Relaxed surfaces of TlAsTeO6 (Imma)

Miller indices refer to the conventional cell with roughly a = 7.1 Å, b = 6.8 Å, c = 9.8 Å. A slab's termination, or an adsorbate's site, needn't be the most stable one. Unless it was free, the lattice is the bulk crystal's, which may come from another functional.

A (314) slab (14 As, 84 O, 14 Te and 14 Tl atoms), relaxed in r2SCAN with the first 51 atoms held:
126
Lattice="6.9303 0 0 -0.6163 20.5886 0 0 0 27.443" pbc="T T F"
Tl 6.632 8.459 11.663
O 3.375 7.963 11.778
O 5.527 3.299 11.93
O 5.681 0.835 11.965
O 1.43 0.943 11.996
As 0.013 2.121 11.963
O 1.276 3.408 11.962
Te -0.295 12.415 11.963
O 2.966 16.868 12.148
Tl -0.291 16.372 12.263
O -0.025 5.659 12.616
O 5.312 11.281 12.742
O 1.177 11.353 12.661
As 1.671 4.96 12.788
Te 5.136 4.96 12.788
O 4.344 19.228 12.834
O 1.547 19.155 12.914
O 3.367 4.261 12.96
Tl 3.016 14.136 13.313
O -0.241 13.64 13.428
O 2.065 6.512 13.614
O 4.744 6.621 13.645
As 3.328 7.799 13.613
O 1.911 8.976 13.58
O 4.59 9.085 13.611
Te 3.02 18.093 13.613
O -0.034 1.957 13.798
Tl 3.639 1.461 13.912
O 3.289 11.336 14.265
O 4.492 17.031 14.311
Te 1.52 10.637 14.437
As 4.985 10.637 14.437
O 1.696 16.958 14.391
O 1.344 4.317 14.483
O 5.478 4.244 14.564
O -0.249 9.939 14.609
Tl 6.331 19.814 14.962
O 3.073 19.318 15.077
O 5.226 14.654 15.229
Te 0.02 3.182 15.262
O 5.38 12.19 15.263
O 1.128 12.298 15.295
As -0.288 13.476 15.262
O 0.974 14.762 15.261
O 3.281 7.634 15.447
Tl 0.023 7.139 15.562
O -0.327 17.014 15.915
O 5.626 2.047 16.041
O 1.492 2.12 15.96
As 1.369 16.315 16.087
Te 4.834 16.315 16.087
O 0.018 0.396 7.074
Tl 6.335 18.681 7.891
O 0.581 10.278 7.981
O 5.454 2.545 8.074
O 1.483 2.577 8.066
O 5.449 12.298 8.351
O 1.247 12.837 8.527
Te 0.018 1.375 8.607
Tl 3.488 3.113 8.74
Tl 2.687 9.326 8.718
As 0.004 11.643 8.715
O 3.274 5.303 8.867
Tl 0.174 5.114 9.132
O 1.435 0.018 9.333
O 4.396 7.865 9.286
Te 4.909 14.349 9.347
O -0.024 14.948 9.271
O 5.676 0.017 9.398
O 1.727 7.538 9.546
O 2.158 15.975 9.493
As 1.503 14.22 9.679
O 3.12 13.607 9.858
O 4.247 18.375 10.085
O 0.056 2.371 10.203
Te 3.288 6.662 10.276
O 1.641 18.177 10.302
O -0.04 11.251 10.425
O 4.568 15.961 10.413
As 3.13 17.112 10.431
O 3.603 0 10.958
O 4.847 5.717 11.018
As 4.695 19.978 11.026
O 1.972 5.557 11.129
O 5.302 13.469 11.055
Te 1.199 19.916 11.065
O 1.076 13.685 11.29
O 6.347 19.157 11.276
O 4.773 9.973 16.101
O 1.817 9.874 16.183
O 3.049 15.632 16.222
O 1.521 20.265 16.732
O -0.112 4.391 16.772
As 2.925 19.132 16.784
Te 3.34 8.957 16.909
O 4.399 18.032 16.907
Tl 3.432 5.092 17.124
O -0.354 13.273 17.076
O 1.786 17.849 17.074
O 3.607 2.1 17.466
As 5.213 1.472 17.633
O 4.824 7.824 17.66
O 1.012 15.604 17.749
O 3.907 20.261 17.719
Te 1.796 1.303 17.814
O 5.139 15.658 17.835
O 2.116 7.9 17.943
O 6.715 0.703 17.989
Tl 5.367 11.422 18.049
Tl 2.758 13.445 18.05
O 3.464 10.308 18.23
As -0.098 4.039 18.501
O 5.534 2.891 18.727
O 1.37 3.227 18.665
Te -0.383 14.498 18.687
O 6.519 5.432 19.248
O 6.213 9.788 19.187
O 5.091 13.278 19.167
Tl -0.423 17.887 19.23
Te 5.582 8.067 19.443
O 0.944 13.351 19.354
O 3.009 5.86 19.485
As 2.43 7.389 19.669
O 6.446 15.655 20.092
O 3.805 8.398 20.2
O 1.098 7.828 20.489

A (314) slab (14 As, 84 O, 14 Te and 14 Tl atoms), relaxed in r2SCAN with the first 51 atoms held:
126
Lattice="6.9303 0 0 -0.6163 20.5886 0 0 0 27.443" pbc="T T F"
Tl 6.632 8.459 11.663
O 3.375 7.963 11.778
O 5.527 3.299 11.93
O 5.681 0.835 11.965
O 1.43 0.943 11.996
As 0.013 2.121 11.963
O 1.276 3.408 11.962
Te -0.295 12.415 11.963
O 2.966 16.868 12.148
Tl -0.291 16.372 12.263
O -0.025 5.659 12.616
O 5.312 11.281 12.742
O 1.177 11.353 12.661
As 1.671 4.96 12.788
Te 5.136 4.96 12.788
O 4.344 19.228 12.834
O 1.547 19.155 12.914
O 3.367 4.261 12.96
Tl 3.016 14.136 13.313
O -0.241 13.64 13.428
O 2.065 6.512 13.614
O 4.744 6.621 13.645
As 3.328 7.799 13.613
O 1.911 8.976 13.58
O 4.59 9.085 13.611
Te 3.02 18.093 13.613
O -0.034 1.957 13.798
Tl 3.639 1.461 13.912
O 3.289 11.336 14.265
O 4.492 17.031 14.311
Te 1.52 10.637 14.437
As 4.985 10.637 14.437
O 1.696 16.958 14.391
O 1.344 4.317 14.483
O 5.478 4.244 14.564
O -0.249 9.939 14.609
Tl 6.331 19.814 14.962
O 3.073 19.318 15.077
O 5.226 14.654 15.229
Te 0.02 3.182 15.262
O 5.38 12.19 15.263
O 1.128 12.298 15.295
As -0.288 13.476 15.262
O 0.974 14.762 15.261
O 3.281 7.634 15.447
Tl 0.023 7.139 15.562
O -0.327 17.014 15.915
O 5.626 2.047 16.041
O 1.492 2.12 15.96
As 1.369 16.315 16.087
Te 4.834 16.315 16.087
O 0.02 0.398 7.073
Tl 6.337 18.682 7.887
O 0.565 10.278 7.978
O 5.456 2.547 8.073
O 1.484 2.578 8.066
O 5.445 12.309 8.358
O 1.246 12.834 8.529
Te 0.019 1.378 8.605
Tl 3.489 3.115 8.739
Tl 2.694 9.336 8.722
As -0.001 11.643 8.715
O 3.27 5.301 8.867
Tl 0.182 5.117 9.136
O 1.435 0.018 9.332
O 4.405 7.858 9.289
Te 4.911 14.35 9.347
O -0.022 14.948 9.272
O 5.676 0.018 9.397
O 1.731 7.54 9.545
O 2.162 15.975 9.492
As 1.504 14.218 9.679
O 3.121 13.606 9.856
O 4.247 18.377 10.085
O 0.057 2.371 10.203
Te 3.29 6.663 10.275
O 1.642 18.177 10.302
O -0.044 11.251 10.426
O 4.569 15.962 10.417
As 3.132 17.112 10.431
O 3.603 0.001 10.958
O 4.846 5.714 11.019
As 4.696 19.979 11.023
O 1.973 5.558 11.129
O 5.304 13.473 11.058
Te 1.199 19.916 11.064
O 1.079 13.684 11.291
O 6.347 19.158 11.276
O 4.776 9.971 16.099
O 1.817 9.874 16.184
O 3.048 15.631 16.226
O 1.518 20.263 16.731
O -0.112 4.391 16.773
As 2.924 19.132 16.784
Te 3.34 8.959 16.909
O 4.399 18.031 16.908
Tl 3.431 5.098 17.119
O -0.362 13.273 17.079
O 1.786 17.847 17.076
O 3.606 2.099 17.466
As 5.212 1.473 17.633
O 4.826 7.826 17.659
O 3.901 20.258 17.724
Te 1.795 1.303 17.812
O 1.014 15.599 17.753
O 5.134 15.653 17.836
O 2.118 7.905 17.949
O 6.712 0.699 17.988
Tl 5.376 11.422 18.024
Tl 2.785 13.507 18.134
O 3.473 10.314 18.226
As -0.098 4.039 18.501
O 5.534 2.89 18.727
O 1.369 3.225 18.665
Te -0.387 14.501 18.692
O 6.217 9.797 19.181
O 5.09 13.275 19.173
Tl -0.428 17.9 19.229
O 6.521 5.432 19.25
Te 5.589 8.074 19.439
O 0.926 13.336 19.357
O 3.012 5.863 19.485
As 2.436 7.392 19.673
O 6.445 15.663 20.091
O 3.813 8.4 20.201
O 1.107 7.834 20.496

A (100) slab (6 As, 36 O, 6 Te and 6 Tl atoms), relaxed in r2SCAN with the first 18 atoms held:
54
Lattice="6.7778 0 0 0 9.7914 0 0 0 23.7006" pbc="T T F"
O 0.286 3.662 10.746
O 3.103 3.662 10.746
O 3.675 6.129 10.746
O 6.492 6.129 10.746
Te 1.694 2.448 11.181
Te 5.083 7.344 11.181
O 0.286 1.234 11.616
O 3.103 1.234 11.616
O 3.675 8.558 11.616
O 6.492 8.558 11.616
As 0 0 12.954
As 3.389 0 12.954
O 5.083 0.614 12.954
O 1.694 3.247 12.954
Tl 5.083 3.505 12.954
Tl 1.694 6.287 12.954
O 5.083 6.544 12.954
O 1.694 9.177 12.954
O 2.812 1.539 6.625
O 6.106 8.346 6.611
O 0.222 1.319 6.911
Tl 4.976 0.693 7.09
O 3.68 8.819 7.472
Te 1.603 2.425 7.718
Te 5.024 7.414 7.761
O 0.246 3.707 7.99
O 3.621 6.186 7.972
O 3.038 3.663 8.061
O 6.451 6.177 8.077
O 1.687 1.56 9.383
O 5.062 4.297 9.374
As 3.367 4.86 9.397
As 6.75 4.916 9.395
O 1.689 5.529 9.411
Tl 1.669 8.348 9.423
O 5.219 8.224 9.458
O 0.275 1.202 14.281
O 3.164 1.243 14.276
O 3.622 8.566 14.283
O 6.514 8.553 14.266
Te 1.715 2.368 14.798
Te 5.059 7.42 14.786
O 0.223 3.612 15.086
O 6.498 6.111 15.085
O 3.054 3.719 15.22
O 3.692 6.095 15.192
As 6.678 4.847 16.235
Tl 5.07 0.93 16.332
Tl 1.586 8.845 16.364
O 1.677 1.666 16.485
As 3.419 4.912 16.515
O 5.124 8.084 16.487
O 5.17 4.357 16.845
O 1.058 5.187 17.314

A (411) slab (14 As, 84 O, 14 Te and 14 Tl atoms), relaxed in r2SCAN with the first 48 atoms held:
126
Lattice="11.8282 0 0 -1.7731 11.7757 0 0 0 26.2554" pbc="T T F"
O 2.482 1.235 11.026
Tl 6.185 5.183 11.078
O 9.758 8.851 11.185
O 4.977 10.377 11.212
O 9.228 6.39 11.468
O 4.927 2.467 11.603
O -0.804 11.06 11.594
Te 10.067 4.696 11.741
As 3.266 10.584 11.741
Te 9.18 10.584 11.741
O 3.379 6.925 11.879
O 7.337 10.107 11.887
O 10.905 3.002 12.014
O 10.376 0.542 12.297
O 1.556 10.791 12.269
Tl 2.121 4.209 12.403
O 5.824 8.157 12.455
As 2.126 0.32 12.585
O 8.484 4.259 12.716
Tl 0.359 8.207 12.768
O 5.705 0.099 12.874
O 0.924 1.625 12.902
O 3.403 9.414 13.157
O 6.971 2.309 13.284
O 10.929 5.491 13.292
Te 5.128 1.832 13.43
As 11.042 1.832 13.43
Te 4.241 7.72 13.43
O 3.284 1.356 13.576
O 9.381 9.949 13.568
O 5.08 6.026 13.703
O 9.331 2.039 13.959
O 4.55 3.566 13.986
Tl 8.123 7.233 14.093
O -0.002 11.181 14.145
As 8.129 3.344 14.275
O 2.658 7.283 14.405
Tl 6.362 11.231 14.457
O -0.12 3.123 14.564
O 6.927 4.649 14.592
O 11.178 0.662 14.847
O 1.146 5.333 14.974
O 5.104 8.515 14.982
Te -0.698 4.856 15.12
As 5.216 4.856 15.12
Te -1.585 10.744 15.12
O 5.328 1.198 15.258
O 9.286 4.38 15.266
O 6.22 2.178 6.451
O 7.068 10.731 7.007
O 4.367 4.002 7.445
Tl 4.606 11.41 7.367
O 9.054 2.955 7.525
Tl 5.573 7.784 7.47
O 9.804 11.027 7.533
Tl 0.709 9.238 7.561
As 5.897 3.137 7.709
O 0.645 6.851 7.703
O 1.64 4.403 8.189
O 6.904 4.466 8.163
O 10.763 4.993 8.173
O 3.081 8.303 8.253
Te 8.292 10.394 8.316
O 3.342 1.287 8.422
Tl 0.634 1.528 8.49
Te 8.97 4.471 8.464
O 8.877 8.614 8.545
As 3.192 4.476 8.656
O 8.412 6.23 8.886
As 0.041 6.164 9.085
O 5.79 2.287 9.21
O 3.921 5.92 9.225
O 6.588 9.933 9.339
O -1.038 7.428 9.603
Te 4.062 1.615 10.048
O 3.463 3.523 10.044
Te 3.137 7.643 9.967
As 9.074 7.578 10.041
O 5.053 7.987 9.982
O 8.844 11.303 9.964
O 1.453 6.738 10.233
O 9.035 3.854 10.258
O 3.193 11.745 10.315
O -0.233 5.05 10.611
O 7.402 7.734 10.617
O 2.517 9.278 10.703
Tl 8.006 1.057 10.863
As 6.191 9.081 10.879
O -0.942 8.958 15.37
O 3.505 5.094 15.669
O 7.759 2.403 15.834
O 10.546 6.528 15.814
Tl 2.225 10.253 15.784
As 2.321 6.398 15.925
O 5.952 6.169 16.181
Tl 2.605 2.273 16.322
O 8.676 10.523 16.289
O 1.063 7.602 16.365
O 5.303 3.731 16.538
O -0.568 11.428 16.613
O 7.065 8.541 16.663
Te 5.281 7.866 16.841
Te 6.22 1.988 16.886
As -0.678 7.917 16.854
O -0.467 4.154 17.009
O 3.447 7.402 16.958
O 7.348 0.352 17.253
O 9.331 7.995 17.317
O 4.669 9.553 17.538
Tl 10.106 1.649 17.608
O 2.034 5.392 17.612
As 8.351 9.418 17.604
O 4.835 1.371 17.866
O -0.066 9.186 17.883
Tl 6.312 5.044 18.254
O 7.044 3.143 18.358
Te 0.367 5.164 18.366
O -0.574 6.745 18.399
O 7.106 10.297 18.541
As 5.408 10.866 18.524
Te -0.732 10.977 18.54
O 5.705 7.006 18.569
O 0.27 0.839 18.779
O 9.437 10.034 18.892
O 0.708 10.999 19.584
O 0.325 4.26 19.881

A (010) slab (8 As, 48 O, 8 Te and 8 Tl atoms), relaxed in r2SCAN with the first 26 atoms held:
72
Lattice="7.0925 0 0 0 9.7914 0 0 0 27.9557" pbc="T T F"
O 3.546 1.648 12.569
Te 1.773 2.448 12.569
Te 5.319 2.448 12.569
O 0 3.247 12.569
O 3.546 5.51 12.569
Tl 0 6.287 12.569
Tl 3.546 8.4 12.569
O 0 9.177 12.569
O 1.338 1.234 13.978
O 5.754 1.234 13.978
O 2.208 3.662 13.978
O 4.884 3.662 13.978
As 0 0 14.264
As 3.546 4.896 14.264
O 2.208 6.129 14.55
O 4.884 6.129 14.55
O 1.338 8.558 14.55
O 5.754 8.558 14.55
O 0 0.614 15.958
Tl 3.546 1.391 15.958
Tl 0 3.505 15.958
O 3.546 4.282 15.958
O 0 6.544 15.958
Te 1.773 7.344 15.958
Te 5.319 7.344 15.958
O 3.546 8.143 15.958
O 0 0.953 6.411
O 3.546 3.943 6.411
As 3.546 5.001 7.61
As 0 9.686 7.61
O 2.175 6.077 7.671
O 4.918 6.076 7.672
O 1.371 8.61 7.671
O 5.721 8.611 7.672
O 0.001 0.697 9.14
O 3.546 4.199 9.14
O 0 6.569 9.082
Te 1.773 7.344 9.106
Te 5.319 7.344 9.106
O 3.546 8.118 9.082
Tl 3.546 1.313 9.252
Tl 0 3.583 9.252
O 2.213 6.091 10.484
O 4.88 6.091 10.484
O 1.333 8.596 10.484
O 5.759 8.596 10.484
As 0 0.012 10.903
As 3.546 4.883 10.903
O 1.338 1.243 11.128
O 5.754 1.243 11.127
O 2.208 3.653 11.128
O 4.885 3.652 11.127
O 2.171 6.12 17.346
O 1.375 8.567 17.346
O 4.845 6.133 17.381
O 5.794 8.554 17.381
As 0.029 0.023 17.671
O 1.318 1.293 17.741
O 2.228 3.603 17.741
As 3.518 4.873 17.671
O 5.757 1.22 17.97
O 4.882 3.676 17.97
O 3.484 1.531 19.124
O 0.062 3.365 19.124
Te 1.773 2.448 19.211
Te 5.319 2.448 19.343
O 3.345 5.288 19.403
O 0.201 9.399 19.403
Tl 0.696 5.881 19.632
Tl 2.85 8.806 19.632
O 1.07 1.169 20.44
O 2.477 3.726 20.44
